Relaxed structures: amorphous Fe77B18C5

A learned potential made each cell by melting and quenching, and DFT then relaxed it at 0 K.

A cell of the glass, with its volume free (18 B, 5 C and 77 Fe atoms), relaxed in r2SCAN:
100
Lattice="10.1322 0 0 0 10.1322 0 0 0 10.1322" pbc="T T T"
Fe 0.795 6.951 0.167
B 4.916 3.595 0.284
Fe 3.247 2.019 0.401
Fe 6.835 4.813 0.407
B 6.113 6.788 0.519
Fe 3.169 7.216 0.557
Fe 0.665 1.712 0.716
Fe 10.051 4.304 0.671
B 0.046 9.911 0.727
Fe 8.445 6.565 0.816
Fe 8.354 0.59 0.918
C 1.746 3.442 0.946
Fe 6.754 8.754 0.934
Fe 2.014 9.654 0.883
Fe 6.888 2.448 1.118
Fe 4.597 5.6 1.43
Fe 4.354 9.775 1.504
B 5.039 7.716 1.595
B 6.367 0.454 1.774
B 9.073 2.374 1.9
Fe 1.871 5.526 1.932
C 9.926 5.851 1.93
B 1.997 7.844 2.027
Fe 0.049 8.46 2.085
Fe 3.441 3.57 2.19
Fe 8.329 4.308 2.437
Fe 5.965 4.054 2.518
Fe 2.647 1.205 2.692
Fe 6.545 6.638 2.714
Fe 0.928 3.023 2.773
Fe 0.037 0.63 2.881
Fe 4.995 1.656 2.943
Fe 8.013 9.179 2.997
Fe 3.711 7.187 3.126
Fe 8.882 6.878 3.198
Fe 7.489 1.444 3.283
Fe 5.602 9.332 3.501
Fe 2.136 9.21 3.708
C 4.565 3.501 3.751
Fe 0.097 4.934 3.76
Fe 1.244 6.943 3.778
Fe 2.601 4.554 4.306
Fe 4.935 5.319 4.341
C 3.922 8.583 4.419
Fe 9.08 2.703 4.457
Fe 7.678 5.215 4.628
B 5.858 1.148 4.786
Fe 1.591 1.523 4.798
Fe 6.385 3.206 4.795
B 0.855 3.425 4.914
B 9.593 6.362 5.046
Fe 7.834 7.827 5.029
Fe 9.026 0.206 5.134
Fe 3.995 0.266 5.13
Fe 5.394 7.487 5.176
Fe 0.156 8.341 5.38
B 7.461 1.543 5.527
Fe 4.139 2.797 5.452
Fe 6.575 9.675 5.918
Fe 2.891 7.932 5.998
Fe 1.383 6.002 6.105
Fe 9.725 4.479 6.174
Fe 3.946 5.242 6.537
Fe 1.696 9.998 6.527
B 3.111 1.482 6.618
Fe 2.019 3.318 6.594
Fe 6.438 5.571 6.723
Fe 0.02 1.947 6.797
Fe 7.763 3.319 6.799
B 5.511 3.71 6.811
Fe 5.768 1.63 6.915
Fe 8.71 6.505 6.876
B 6.805 7.726 6.861
C 9.933 9.961 6.885
Fe 8.552 8.75 7.39
Fe 4.854 7.601 7.454
Fe 8.116 0.991 7.619
Fe 4.254 10.047 7.612
Fe 0.618 7.849 7.762
B 9.623 3.584 7.976
B 2.526 4.623 8.008
Fe 3.962 3.022 8.209
Fe 2.769 6.607 8.328
Fe 0.567 5.376 8.389
Fe 2.319 1.141 8.517
Fe 6.578 9.487 8.479
Fe 8.273 4.957 8.669
Fe 2.469 8.837 8.707
Fe 0.131 0.284 8.822
Fe 6.375 3.187 8.807
Fe 7.069 7.081 8.839
B 9.208 6.866 8.898
Fe 1.256 3.124 8.996
Fe 5.014 5.537 9.056
Fe 8.723 2.539 9.51
Fe 4.819 8.399 9.64
B 3.665 0.071 9.727
Fe 8.9 8.691 9.816
Fe 5.489 1.071 9.86
Fe 2.906 4.624 10.041

A cell of the glass, with its volume free (18 B, 5 C and 77 Fe atoms), relaxed in r2SCAN:
100
Lattice="10.1054 0 0 0 10.1054 0 0 0 10.1054" pbc="T T T"
Fe 5.193 4.618 0.101
Fe 4.276 8.554 0.083
Fe 9.91 1.279 0.252
Fe 8.317 7.204 0.32
Fe 8.004 9.682 0.728
B 5.783 0.079 0.814
Fe 7.424 1.796 0.771
Fe 10.05 3.838 0.767
C 1.216 5.638 0.768
B 6.655 5.995 0.93
B 4.979 6.638 0.86
Fe 7.556 4.109 1.323
Fe 5.277 2.326 1.431
Fe 3.075 6.253 1.423
Fe 3.709 0.325 1.639
Fe 6.316 8.141 1.569
B 2.534 8.582 1.552
Fe 0.399 9.141 1.572
Fe 10.042 6.621 1.773
Fe 3.228 3.499 1.855
Fe 1.186 1.69 2.119
B 9.099 4.869 2.506
Fe 5.288 5.119 2.452
Fe 8.832 1.125 2.565
Fe 1.302 4.69 2.645
B 7.083 2.477 2.744
Fe 4.237 8.064 2.726
C 3.819 1.888 2.783
Fe 7.615 6.404 2.781
Fe 8.595 8.556 2.844
Fe 6.407 0.321 2.884
Fe 1.756 7.341 3.18
Fe 9.689 3.162 3.544
Fe 2.056 9.727 3.517
B 10.037 9.938 3.477
C 6.755 8.328 3.596
Fe 5.25 2.781 3.804
Fe 7.303 4.314 3.785
Fe 3.336 5.424 3.855
Fe 2.418 2.402 4.025
Fe 4.182 0.516 4.117
Fe 9.515 5.842 4.303
Fe 5.638 6.729 4.297
B 5.292 4.71 4.663
Fe 0.201 8.337 4.706
Fe 7.843 2.204 4.813
Fe 8.035 9.973 4.812
Fe 0.387 1.088 5.028
B 6.038 1.197 4.971
Fe 3.54 7.877 5.033
Fe 5.687 9.164 5.139
Fe 1.07 4.046 5.243
Fe 7.845 7.603 5.191
B 8.766 4.081 5.313
B 2.593 0.852 5.447
Fe 1.711 6.388 5.515
Fe 3.499 3.717 5.624
Fe 7.106 5.403 5.839
C 9.573 7.032 5.994
B 9.734 2.824 6.101
Fe 5.893 3.31 6.141
B 3.75 9.62 6.096
Fe 1.626 9.332 6.231
Fe 4.2 5.759 6.317
Fe 4.484 1.453 6.43
B 8.946 1.351 6.584
B 7.105 8.888 6.659
Fe 1.842 2.312 6.802
Fe 9.648 5.217 6.812
Fe 9.14 9.325 6.805
Fe 6.863 0.879 6.89
Fe 5.818 7.298 6.888
Fe 8.024 3.287 7.305
Fe 0.671 7.436 7.471
Fe 3.137 7.887 7.492
Fe 2.019 5.181 7.598
Fe 8.27 7.008 7.688
Fe 5.166 9.401 7.783
Fe 2.947 0.324 7.89
Fe 5.943 4.997 7.906
Fe 0.56 0.694 8.031
Fe 3.842 3.476 8.016
Fe 0.125 3.238 8.41
C 1.59 8.951 8.355
Fe 8.386 1.093 8.639
Fe 7.324 8.932 8.691
Fe 6.186 2.654 8.839
Fe 3.939 6.189 8.923
Fe 7.917 5.005 9.209
Fe 0.071 5.855 9.24
B 6.459 0.563 9.292
Fe 6.159 6.975 9.287
Fe 9.777 8.85 9.255
Fe 4.455 1.068 9.498
Fe 2.084 2.136 9.647
B 8.443 2.994 9.566
Fe 1.851 7.41 9.806
Fe 2.358 4.487 9.901
B 3.993 3.006 10.007
Fe 1.98 9.899 10.063

A cell of the glass, with its volume free (18 B, 5 C and 77 Fe atoms), relaxed in r2SCAN:
100
Lattice="10.1193 0 0 0 10.1193 0 0 0 10.1193" pbc="T T T"
Fe 7.918 1.559 0.11
Fe 0.227 6.14 0.235
B 6.383 3.151 0.284
B 1.961 0.889 0.394
C 9.823 8.294 0.38
Fe 3.879 9.995 0.535
Fe 6.187 5.448 0.735
B 6.36 7.672 0.704
Fe 1.805 8.576 0.849
Fe 3.562 2.28 0.925
Fe 4.323 7.573 1.035
B 1.255 2.182 1.275
Fe 0.028 3.939 1.264
Fe 3.779 5.27 1.309
B 1.764 5.375 1.361
Fe 7.882 9.204 1.423
Fe 0.04 0.095 1.469
B 9.4 2.029 1.452
Fe 6.007 1.124 1.604
B 5.722 9.085 1.587
Fe 7.664 3.207 1.907
Fe 8.386 5.634 1.873
Fe 5.208 3.468 2.005
Fe 9.783 7.639 2.184
Fe 2.181 0.622 2.505
Fe 2.341 3.675 2.569
Fe 2.3 7.059 2.76
Fe 6.577 7.365 2.765
Fe 4.18 8.859 2.99
Fe 8.326 1.09 3.131
Fe 0.382 2.219 3.142
Fe 0.495 5.519 3.054
B 0.975 8.992 3.087
Fe 4.249 1.373 3.355
Fe 4.535 6.161 3.38
Fe 6.636 4.768 3.509
Fe 6.353 9.747 3.515
Fe 8.895 3.871 3.81
Fe 8.816 8.853 3.921
Fe 8.466 6.387 4.105
Fe 4.331 3.689 4.162
B 0.887 3.879 4.238
Fe 6.534 2.303 4.315
B 5.333 8.072 4.534
Fe 2.552 9.304 4.506
Fe 2.279 2.386 4.647
Fe 0.605 0.348 4.731
Fe 0.749 7.51 4.716
Fe 2.379 5.234 4.784
B 7.077 8.07 4.806
C 8.89 0.329 4.957
C 4.113 1.912 5.344
C 4.318 5.28 5.348
Fe 6.095 6.255 5.304
Fe 4.725 10.022 5.402
Fe 3.58 7.316 5.47
Fe 9.157 2.154 5.592
Fe 0.015 5.194 5.642
Fe 7.205 0.156 5.735
C 1.009 1.848 5.956
Fe 7.905 4.543 5.951
Fe 5.727 4.005 6.121
Fe 8.289 7.116 6.27
Fe 2.694 0.945 6.507
B 7.252 2.524 6.465
Fe 3.499 3.566 6.5
Fe 9.473 9.21 6.527
B 0.209 7.18 6.688
Fe 1.817 8.679 6.737
Fe 5.59 8.089 6.767
Fe 5.307 1.768 6.909
Fe 1.176 3.479 7.142
Fe 1.897 6.1 7.114
Fe 4.335 5.709 7.321
Fe 0.323 0.973 7.469
B 6.04 10.054 7.541
B 3.529 7.622 7.696
Fe 8.945 3.289 7.767
Fe 7.816 1.036 7.869
Fe 6.868 5.804 7.896
Fe 9.451 5.728 7.98
Fe 7.596 8.557 7.964
Fe 4.088 9.725 8.031
B 2.844 4.452 8.212
Fe 6.639 3.434 8.338
Fe 0.437 7.875 8.624
Fe 2.908 2.037 8.669
Fe 1.781 9.904 8.861
Fe 5.227 7.168 9.03
B 0.108 4.222 9.209
Fe 5.405 1.556 9.286
Fe 9.186 9.739 9.321
Fe 4.583 4.076 9.353
Fe 2.674 6.285 9.446
B 3.256 8.303 9.353
Fe 0.154 2.105 9.56
Fe 6.248 9.445 9.659
Fe 8.238 4.432 9.843
Fe 1.985 3.95 9.991
Fe 8.123 7.182 9.964

A cell of the glass, with its volume free (18 B, 5 C and 77 Fe atoms), relaxed in r2SCAN:
100
Lattice="10.1536 0 0 0 10.1536 0 0 0 10.1536" pbc="T T T"
Fe 7.858 3.428 0.116
Fe 4.439 5.629 0.1
Fe 9.578 5.318 0.29
Fe 3.757 3.214 0.378
B 5.807 3.949 0.418
Fe 7.079 5.796 0.462
Fe 4.856 8.163 0.542
Fe 1.922 1.336 0.924
Fe 10.113 9.835 0.872
Fe 1.898 6.348 1.146
Fe 8.963 7.467 1.075
Fe 2.401 8.87 1.14
B 8.12 9.434 1.069
Fe 6.167 0.012 1.231
Fe 1.411 3.866 1.334
Fe 8.208 1.351 1.623
Fe 5.671 2.231 1.696
B 3.318 4.859 1.662
B 0.561 8.035 1.832
B 0.098 1.688 1.981
Fe 6.948 7.864 2.113
Fe 9.183 3.658 2.237
Fe 5.457 4.778 2.246
Fe 4.042 6.804 2.262
Fe 3.671 0.602 2.379
Fe 0.07 5.886 2.743
C 3.383 8.72 2.868
Fe 3.776 3.171 2.953
Fe 7.692 5.638 3.071
Fe 5.227 8.981 3.228
Fe 0.604 10.085 3.183
Fe 1.511 2.439 3.253
Fe 1.794 7.736 3.338
Fe 6.875 3.028 3.414
B 5.757 6.744 3.356
Fe 7.466 10.012 3.443
Fe 2.595 5.236 3.583
Fe 9.237 7.945 3.625
Fe 9.223 1.803 3.876
Fe 5.182 1.306 4.262
B 3.134 1.66 4.352
Fe 0.238 4.068 4.547
Fe 5.265 5.224 4.645
Fe 3.919 7.405 4.595
Fe 3.079 9.774 4.577
B 8.922 5.96 4.759
Fe 6.981 7.559 4.821
Fe 8.028 3.982 5.091
Fe 0.845 6.401 5.113
Fe 1.271 1.278 5.296
C 1.907 4.754 5.29
Fe 7.313 1.486 5.419
Fe 3.355 3.43 5.399
Fe 0.917 8.808 5.36
Fe 8.941 9.894 5.379
Fe 5.48 9.432 5.625
Fe 5.723 3.201 6.033
Fe 9.049 7.546 6.178
Fe 9.579 2.418 6.282
Fe 3.648 1.109 6.55
Fe 3.007 5.843 6.456
Fe 7.042 5.681 6.641
Fe 5.093 7.154 6.603
Fe 3.04 8.557 6.631
B 4.862 4.951 6.727
Fe 9.314 5.153 6.795
B 1.743 10.134 6.765
Fe 1.298 4.131 6.987
B 8.258 0.828 7.199
Fe 6.125 0.842 7.402
Fe 1.058 7.182 7.399
Fe 7.376 8.864 7.424
Fe 7.698 3.026 7.645
Fe 1.343 1.775 7.789
C 5.563 2.571 7.802
Fe 9.936 9.563 7.766
Fe 3.631 3.324 7.932
Fe 4.778 9.053 8.15
B 9.429 1.644 8.177
B 4.105 5.506 8.188
B 0.258 5.733 8.535
Fe 5.85 4.302 8.578
B 7.887 4.956 8.621
Fe 8.681 6.946 8.584
Fe 9.889 3.699 8.711
Fe 6.01 6.687 8.666
Fe 3.2 7.266 8.806
Fe 2.099 9.867 8.789
C 2.753 1.762 9.207
Fe 2.058 5.122 9.185
Fe 8.055 0.561 9.349
B 6.077 10.111 9.283
B 1.782 3.007 9.465
Fe 6.016 2.03 9.594
B 8.973 8.817 9.567
Fe 0.671 7.72 9.669
C 3.491 8.955 9.678
Fe 7.015 8.379 9.823
Fe 4.142 0.591 10.005
Fe 9.997 1.925 10.109
